Relaxed point defects in InGa3O6 (P-1)

Each is one defect in a periodic cell, named by the atoms that it adds and removes. Nearby atoms may have rearranged, and its site needn't be the most stable one. Unless it was free, the lattice is the bulk crystal's, which may come from another functional.

One In vacancy (Ga24In7O48, charge -3), loosely relaxed in r2SCAN:
79
Lattice="-1.5567 7.6273 5.7472 7.8811 6.3026 0.0064 -7.8362 4.9696 -5.7348" pbc="T T T"
O -3.122 9.172 -5.356
Ga -3.291 7.222 -4.653
O -1.554 11.516 -4.384
O -6.236 5.176 -4.114
Ga 0.063 10.649 -4.061
Ga -4.716 4.236 -4.05
Ga -3.052 10.449 -4.018
O -1.703 7.505 -3.48
O -8.055 7.766 -3.45
O -4.474 7.84 -3.352
O -1.689 3.751 -2.315
O -6.392 10.023 -2.268
O -0.106 10 -2.317
O 3.336 9.998 -2.272
O -2.929 10.08 -2.227
Ga -4.711 7.057 -1.773
Ga 0.044 13.46 -1.786
Ga -1.623 7.058 -1.704
Ga 4.714 7.09 -1.683
Ga -3.034 13.298 -1.666
Ga 1.611 6.918 -1.637
O -0.041 6.108 -1.531
O -4.666 12.441 -1.472
O 3.218 6.037 -1.352
O -3.158 6.051 -1.351
O 1.582 12.48 -1.418
O -1.453 12.361 -1.334
In -4.684 10.363 -1.105
In 1.599 10.372 -1.149
In 0.039 3.979 -1.048
Ga -3.118 4.087 -1.045
Ga -7.805 10.405 -1.016
Ga -1.487 10.406 -1.027
O -0.226 2.003 -0.416
O 1.52 8.285 -0.35
O -1.478 8.394 -0.385
O 4.763 8.42 -0.389
O -3.116 14.619 -0.36
O 0.112 14.747 -0.37
O -4.754 8.321 -0.332
O 1.681 4.408 0.188
O -1.677 4.185 0.367
O -0.021 10.441 0.392
O -6.309 10.473 0.422
O 3.209 10.549 0.358
O -3.033 10.578 0.388
O -1.441 16.902 0.382
Ga 0.026 8.439 1.069
In -3.095 8.5 1.121
In 3.184 8.462 1.124
Ga 6.389 8.512 1.07
In -1.528 14.838 1.127
Ga 1.597 14.808 1.061
O 1.581 12.85 1.346
O 0.023 6.478 1.354
O -4.73 12.871 1.357
O -3.094 6.413 1.474
O -1.522 12.74 1.47
O 3.181 6.386 1.578
Ga 1.578 5.412 1.675
Ga -1.503 5.464 1.701
Ga 0.061 11.809 1.669
Ga -3.165 11.924 1.692
Ga 3.147 11.889 1.657
O -4.821 8.847 2.275
O -1.395 8.807 2.322
O 1.467 8.813 2.291
O 4.865 8.856 2.31
O 0.172 15.124 2.353
O 0.163 11.329 3.417
O 3.039 11.372 3.404
O 6.45 11.434 3.502
Ga -1.512 8.324 4.11
Ga 1.582 8.443 4.104
O 4.727 13.757 4.194
O 0.067 7.382 4.437
In 4.716 11.693 4.642
Ga 1.59 11.651 4.72
O 1.788 9.799 5.292

One In vacancy (Ga24In7O48, charge -1, atomic moments summing to 1.7 μB), loosely relaxed in r2SCAN:
79
Lattice="-1.5567 7.6273 5.7472 7.8811 6.3026 0.0064 -7.8362 4.9696 -5.7348" pbc="T T T"
O -3.113 9.155 -5.335
Ga -3.195 7.171 -4.759
O -1.539 11.532 -4.368
O -6.238 5.211 -4.258
Ga -4.705 4.241 -4.062
Ga 0.064 10.628 -4.074
Ga -3.043 10.468 -4.029
O -1.739 7.511 -3.466
O -8.081 7.736 -3.405
O -4.46 7.72 -3.358
O -1.682 3.743 -2.31
O -6.39 10.018 -2.293
O -2.957 10.004 -2.252
O -0.094 10.006 -2.332
O 3.317 10.048 -2.285
Ga -4.691 7.003 -1.661
Ga -1.596 7.062 -1.686
Ga -3.045 13.295 -1.672
Ga 1.627 6.933 -1.636
Ga 0.027 13.399 -1.645
O -0.022 6.12 -1.527
O 1.58 12.442 -1.548
O -4.675 12.454 -1.496
O -1.476 12.333 -1.35
O 3.218 6.033 -1.343
O -3.129 6.051 -1.328
Ga -3.115 4.084 -1.058
In 1.597 10.333 -1.123
In -4.693 10.379 -1.102
In 0.051 4.004 -1.046
Ga -7.804 10.399 -1.029
Ga -1.502 10.366 -1.04
O -0.217 2.024 -0.367
O -1.483 8.403 -0.376
O 4.754 8.423 -0.399
O -3.107 14.612 -0.356
O 0.115 14.74 -0.359
O -4.768 8.319 -0.338
O 1.526 8.283 -0.333
O 1.684 4.396 0.245
O -1.668 4.176 0.384
O -6.321 10.481 0.412
O -0.029 10.455 0.382
O -3.041 10.581 0.368
O 3.22 10.569 0.356
O -1.44 16.899 0.364
Ga 6.304 8.488 0.965
In -3.099 8.525 1.134
Ga 0.019 8.472 1.077
In 3.181 8.5 1.14
Ga 1.597 14.822 1.084
In -1.53 14.851 1.158
O 1.569 12.847 1.301
O -4.717 12.859 1.344
O -0.003 6.521 1.357
O -3.116 6.438 1.507
O -1.52 12.75 1.471
O 3.204 6.427 1.565
Ga -1.527 5.506 1.683
Ga 1.575 5.515 1.663
Ga 0.055 11.804 1.689
Ga -3.15 11.91 1.694
Ga 3.129 11.893 1.679
O -1.4 8.849 2.341
O 1.462 8.84 2.299
O -4.826 8.859 2.283
O 4.914 8.871 2.308
O 0.175 15.151 2.358
O 0.168 11.328 3.437
O 3.035 11.362 3.419
O 6.478 11.304 3.459
Ga -1.516 8.356 4.123
Ga 1.564 8.455 4.104
Ga 3.158 14.698 4.063
O 4.742 13.76 4.226
O 0.051 7.381 4.432
In 4.73 11.687 4.617
Ga 1.583 11.662 4.749
O 1.796 9.799 5.312

One In vacancy (Ga24In7O48, charge +1), loosely relaxed in r2SCAN:
79
Lattice="-1.5567 7.6273 5.7472 7.8811 6.3026 0.0064 -7.8362 4.9696 -5.7348" pbc="T T T"
O -3.129 9.138 -5.32
Ga -3.103 7.127 -4.873
O -1.589 11.592 -4.369
O -6.153 5.326 -4.236
Ga 0.007 10.733 -4.074
O -6.039 6.815 -4.05
Ga -3.083 10.489 -4.049
O -4.79 7.082 -3.468
O -1.808 7.496 -3.476
O -0.103 9.977 -2.402
O -1.623 3.833 -2.346
O -3.004 9.948 -2.299
O -6.384 10.047 -2.309
O 3.332 10.127 -2.333
Ga -1.641 7.058 -1.69
Ga -2.979 13.354 -1.723
O -0.046 6.118 -1.611
Ga 1.607 6.927 -1.609
O -4.631 12.508 -1.607
Ga -4.838 6.945 -1.538
O 3.186 6 -1.369
O -1.489 12.276 -1.414
O 1.448 12.363 -1.443
O -3.191 6.092 -1.331
In 1.594 10.25 -1.17
Ga -3.108 4.136 -1.112
Ga -1.541 10.319 -1.111
Ga -7.809 10.438 -1.076
In -4.69 10.444 -1.118
In 0.047 4.037 -0.969
O 4.694 8.458 -0.488
Ga -0.028 12.988 -0.543
O -1.483 8.416 -0.407
O -3.028 14.656 -0.372
O -0.214 2.017 -0.294
O 1.508 8.277 -0.321
O -4.827 8.354 -0.343
O 0.099 14.794 -0.215
O 1.691 4.385 0.31
O -0.03 10.495 0.34
O -3.019 10.578 0.334
O 3.222 10.586 0.324
O -1.665 4.177 0.388
O -6.326 10.569 0.398
O -1.412 17.023 0.374
Ga 6.142 8.467 0.786
In -3.114 8.542 1.114
Ga -0.011 8.467 1.054
Ga 1.566 14.952 1.13
In 3.161 8.568 1.165
O -4.567 12.838 1.226
O -0.033 6.534 1.317
O -1.316 12.78 1.287
O 1.465 12.831 1.258
In -1.535 15.027 1.283
O -3.14 6.463 1.485
O 3.197 6.486 1.501
Ga -2.989 11.93 1.636
Ga 3.103 11.915 1.641
Ga -1.559 5.527 1.69
Ga 1.567 5.592 1.658
Ga -6.089 11.909 1.655
Ga 0.105 11.621 1.832
O 4.98 8.918 2.246
O -4.84 8.887 2.268
O -1.419 8.908 2.321
O 1.422 8.931 2.262
O 0.19 15.281 2.441
O 3.018 11.417 3.395
O 6.473 11.351 3.462
O 0.147 11.221 3.551
Ga 1.579 8.475 4.045
Ga 3.115 14.668 4.026
Ga -1.513 8.396 4.106
O 4.733 13.809 4.236
O 0.059 7.43 4.396
In 4.728 11.734 4.59
Ga 1.593 11.655 4.793
O 1.854 9.787 5.276

One In vacancy (Ga24In7O48, charge +3), loosely relaxed in r2SCAN:
79
Lattice="-1.5567 7.6273 5.7472 7.8811 6.3026 0.0064 -7.8362 4.9696 -5.7348" pbc="T T T"
O -3.1 9.111 -5.345
O -6.201 5.423 -4.392
O -1.605 11.585 -4.405
Ga -3.08 10.462 -4.058
Ga -0.007 10.745 -4.089
O -6.636 7.839 -4.019
O -5.842 6.918 -3.793
O -1.754 7.504 -3.501
O -1.653 3.824 -2.405
O -4.59 3.857 -2.381
O -0.099 9.984 -2.424
O -3.001 9.939 -2.305
O -6.342 10.018 -2.261
Ga -2.955 13.334 -1.782
Ga -1.632 7.088 -1.706
O -0.043 6.1 -1.573
Ga 1.618 6.901 -1.585
O -4.609 12.519 -1.586
O -1.475 12.259 -1.458
O -3.191 6.08 -1.442
O 1.464 12.38 -1.436
O 3.172 5.913 -1.289
Ga -3.124 4.093 -1.176
In 1.582 10.214 -1.189
In -0.007 4.012 -1.067
Ga -1.532 10.297 -1.11
Ga -7.771 10.447 -1.06
In -4.654 10.447 -1.098
Ga -4.804 6.778 -1.049
Ga -0.064 13.03 -0.609
O 4.665 8.439 -0.499
O -0.231 2.022 -0.368
O -1.484 8.412 -0.398
O -2.939 14.636 -0.415
O 1.525 8.259 -0.31
O -4.79 8.382 -0.239
O 0.148 14.791 -0.184
O -1.658 4.172 0.343
O -0.015 10.479 0.344
O -3.003 10.601 0.335
O 3.236 10.626 0.269
O -6.308 10.581 0.406
O -1.368 17.023 0.373
O 1.629 4.107 0.555
Ga 6.136 8.464 0.749
Ga -4.48 14.739 0.745
Ga 0.016 8.476 1.046
In -3.082 8.592 1.203
In 3.165 8.564 1.153
Ga 1.608 14.983 1.18
O 0 6.52 1.294
O -1.294 12.786 1.286
O 1.562 12.81 1.304
O -4.604 12.912 1.271
In -1.463 15.037 1.312
O -3.119 6.466 1.439
O 3.181 6.443 1.474
Ga -6.144 11.96 1.621
Ga -2.998 11.978 1.598
Ga -1.543 5.508 1.652
Ga 3.16 11.867 1.684
Ga 1.557 5.632 1.75
Ga 0.149 11.642 1.815
O 4.979 8.93 2.211
O -4.821 8.892 2.341
O -1.361 8.909 2.333
O 1.448 8.936 2.277
O 0.235 15.27 2.49
O 3.115 11.298 3.406
O 6.542 11.347 3.43
O 0.185 11.289 3.586
Ga -1.488 8.361 4.095
Ga 1.597 8.467 4.054
Ga 3.11 14.61 4.07
O 4.751 13.778 4.215
O 0.089 7.417 4.397
In 4.828 11.725 4.579
Ga 1.72 11.585 4.708
O 1.832 9.766 5.346

One In vacancy (Ga24In7O48, charge -2, atomic moments summing to 0.8 μB), loosely relaxed in r2SCAN:
79
Lattice="-1.5567 7.6273 5.7472 7.8811 6.3026 0.0064 -7.8362 4.9696 -5.7348" pbc="T T T"
O -3.121 9.161 -5.348
Ga -3.263 7.194 -4.693
O -1.544 11.515 -4.376
Ga -4.721 4.225 -4.055
O -6.249 5.158 -4.147
Ga 0.062 10.616 -4.072
Ga -3.048 10.454 -4.025
O -1.721 7.507 -3.478
O -8.063 7.729 -3.422
O -4.475 7.788 -3.349
O -1.68 3.739 -2.314
O -6.399 10.02 -2.288
O -0.111 9.977 -2.324
O 3.341 10.004 -2.275
O -2.944 10.041 -2.24
Ga -4.689 7.028 -1.725
Ga -1.608 7.064 -1.701
Ga -3.039 13.287 -1.666
Ga 0.046 13.41 -1.704
Ga 1.622 6.927 -1.643
O -0.03 6.118 -1.536
O -4.672 12.441 -1.491
O 1.593 12.453 -1.464
O 3.219 6.036 -1.35
O -3.136 6.044 -1.338
O -1.46 12.339 -1.347
In 1.601 10.342 -1.158
In 0.046 3.999 -1.053
Ga -3.11 4.081 -1.052
In -4.691 10.36 -1.109
Ga -7.811 10.397 -1.023
Ga -1.494 10.376 -1.034
O -0.218 2.014 -0.39
O -1.483 8.394 -0.377
O 4.771 8.415 -0.387
O -3.119 14.604 -0.36
O 0.115 14.733 -0.373
O -4.759 8.311 -0.335
O 1.528 8.282 -0.343
O 1.681 4.405 0.216
O -1.665 4.174 0.382
O -0.021 10.443 0.382
O -6.314 10.468 0.408
O -3.037 10.578 0.374
O 3.218 10.557 0.354
O -1.452 16.886 0.359
Ga 6.347 8.487 1.011
In -3.1 8.515 1.127
Ga 0.025 8.457 1.067
In 3.187 8.486 1.13
In -1.534 14.837 1.135
Ga 1.598 14.813 1.068
O 1.57 12.848 1.328
O 0.008 6.503 1.351
O -4.732 12.857 1.351
O -3.11 6.426 1.492
O -1.523 12.738 1.47
O 3.197 6.413 1.567
Ga -1.519 5.494 1.686
Ga 1.58 5.478 1.665
Ga 0.056 11.797 1.678
Ga -3.162 11.914 1.691
Ga 3.133 11.888 1.663
O -1.396 8.829 2.332
O 1.467 8.827 2.293
O -4.824 8.853 2.28
O 4.902 8.859 2.311
O 0.171 15.14 2.348
O 0.165 11.319 3.426
O 3.034 11.363 3.407
O 6.464 11.349 3.469
Ga -1.513 8.335 4.117
Ga 1.572 8.443 4.102
Ga 3.16 14.704 4.064
O 4.739 13.752 4.211
O 0.057 7.375 4.422
In 4.719 11.676 4.626
Ga 1.585 11.655 4.733
O 1.794 9.798 5.296

One In vacancy (Ga24In7O48, atomic moments summing to 2.5 μB), loosely relaxed in r2SCAN:
79
Lattice="-1.5567 7.6273 5.7472 7.8811 6.3026 0.0064 -7.8362 4.9696 -5.7348" pbc="T T T"
O -3.096 9.155 -5.348
Ga -3.149 7.173 -4.806
O -1.565 11.544 -4.366
O -6.248 5.189 -4.245
Ga -0.021 10.582 -4.083
Ga -3.067 10.465 -4.035
O -1.742 7.514 -3.468
O -8.11 7.794 -3.403
O -4.392 7.785 -3.344
O -1.682 3.737 -2.309
O -6.385 10.031 -2.288
O -2.95 9.994 -2.259
O -0.079 10.013 -2.338
O 3.297 10.061 -2.289
Ga -1.59 7.065 -1.682
Ga 4.704 7.063 -1.678
O 1.585 12.438 -1.722
Ga -3.042 13.291 -1.681
Ga 0.011 13.414 -1.654
Ga 1.625 6.936 -1.632
Ga -4.677 7.015 -1.641
O -0.023 6.12 -1.516
O -4.671 12.454 -1.487
O -1.471 12.331 -1.359
O 3.209 6.026 -1.336
O -3.131 6.054 -1.343
Ga -3.113 4.085 -1.062
In 1.591 10.333 -1.1
In -4.682 10.378 -1.11
In 0.057 4.007 -1.03
Ga -7.796 10.377 -1.03
Ga -1.507 10.365 -1.038
O -1.484 8.409 -0.375
O 4.743 8.428 -0.405
O -3.092 14.611 -0.362
O 0.125 14.73 -0.357
O -0.21 2.018 -0.339
O -4.774 8.32 -0.332
O 1.521 8.289 -0.329
O 1.685 4.351 0.283
O 3.218 10.575 0.342
O -1.68 4.182 0.373
O -6.323 10.476 0.411
O -0.032 10.457 0.378
O -3.045 10.581 0.368
O -1.43 16.892 0.359
Ga 6.277 8.503 0.956
In -3.095 8.527 1.149
Ga 0.013 8.472 1.077
In 3.173 8.5 1.145
Ga 1.599 14.809 1.089
O 1.57 12.828 1.249
In -1.522 14.841 1.16
O -4.71 12.868 1.347
O -0.006 6.525 1.372
O -3.115 6.439 1.509
O -1.514 12.749 1.473
O 3.192 6.432 1.562
Ga -1.527 5.502 1.678
Ga 1.568 5.518 1.661
Ga -6.197 11.818 1.681
Ga 0.057 11.799 1.696
Ga -3.137 11.908 1.698
Ga 3.133 11.89 1.676
O 1.451 8.833 2.307
O -4.833 8.851 2.287
O 4.904 8.883 2.305
O -1.394 8.847 2.356
O 0.179 15.15 2.359
O 0.17 11.332 3.445
O 3.022 11.358 3.416
O 6.485 11.3 3.46
Ga -1.528 8.367 4.134
Ga 1.578 8.462 4.105
O 4.74 13.762 4.234
O 0.054 7.408 4.556
In 4.731 11.685 4.592
Ga 1.582 11.665 4.754
O 1.793 9.794 5.327

One In vacancy (Ga24In7O48, charge +2, atomic moments summing to 0.9 μB), loosely relaxed in r2SCAN:
79
Lattice="-1.5567 7.6273 5.7472 7.8811 6.3026 0.0064 -7.8362 4.9696 -5.7348" pbc="T T T"
O -3.143 9.119 -5.32
O -1.612 11.591 -4.383
O -6.117 5.341 -4.246
O -5.92 6.769 -4.187
Ga -3.101 10.485 -4.052
Ga -0.034 10.72 -4.087
O -4.761 7.055 -3.49
O -1.787 7.504 -3.47
O -0.096 9.994 -2.411
O -1.625 3.832 -2.346
O -3.007 9.94 -2.304
O -6.389 10.055 -2.304
O 3.326 10.144 -2.321
Ga -1.629 7.059 -1.683
Ga -2.983 13.356 -1.735
O -0.039 6.118 -1.607
Ga 1.606 6.941 -1.608
O -4.642 12.524 -1.594
Ga -4.841 6.926 -1.491
O 1.43 12.382 -1.496
O 3.189 6.014 -1.364
O -1.502 12.276 -1.423
O -3.191 6.1 -1.335
In 1.587 10.26 -1.159
Ga -3.105 4.136 -1.104
Ga -1.55 10.322 -1.112
Ga -7.811 10.423 -1.072
In -4.688 10.446 -1.125
In 0.043 4.039 -0.967
O 4.692 8.467 -0.489
Ga -0.041 12.98 -0.548
O -1.482 8.42 -0.406
O -3.042 14.66 -0.376
O -0.203 2.014 -0.274
O 1.501 8.285 -0.319
O -4.829 8.354 -0.34
O 0.097 14.787 -0.213
O 1.691 4.368 0.327
O -0.034 10.511 0.331
O -3.023 10.576 0.33
O 3.216 10.59 0.323
O -1.667 4.184 0.386
O -6.325 10.561 0.391
O -1.411 17.023 0.374
Ga 6.134 8.475 0.786
Ga -4.594 14.752 0.872
Ga -0.017 8.469 1.049
In -3.115 8.539 1.117
Ga 1.569 14.937 1.128
In 3.155 8.564 1.158
O -4.554 12.84 1.228
O -0.04 6.539 1.323
O -1.31 12.781 1.286
O 1.476 12.824 1.253
In -1.514 15.023 1.289
O -3.156 6.456 1.508
O 3.184 6.484 1.505
Ga -2.972 11.919 1.637
Ga -1.564 5.527 1.694
Ga 1.553 5.594 1.662
Ga -6.03 11.847 1.667
Ga 3.097 11.891 1.661
Ga 0.109 11.62 1.836
O 4.971 8.927 2.241
O -4.84 8.909 2.265
O -1.419 8.917 2.322
O 1.415 8.946 2.259
O 0.203 15.291 2.444
O 3.001 11.378 3.425
O 6.471 11.354 3.467
O 0.152 11.231 3.561
Ga 1.563 8.453 4.022
Ga 3.115 14.687 4.02
Ga -1.527 8.411 4.102
O 4.725 13.815 4.234
O 0.048 7.441 4.433
In 4.732 11.746 4.59
Ga 1.581 11.705 4.801
O 1.799 9.77 5.316
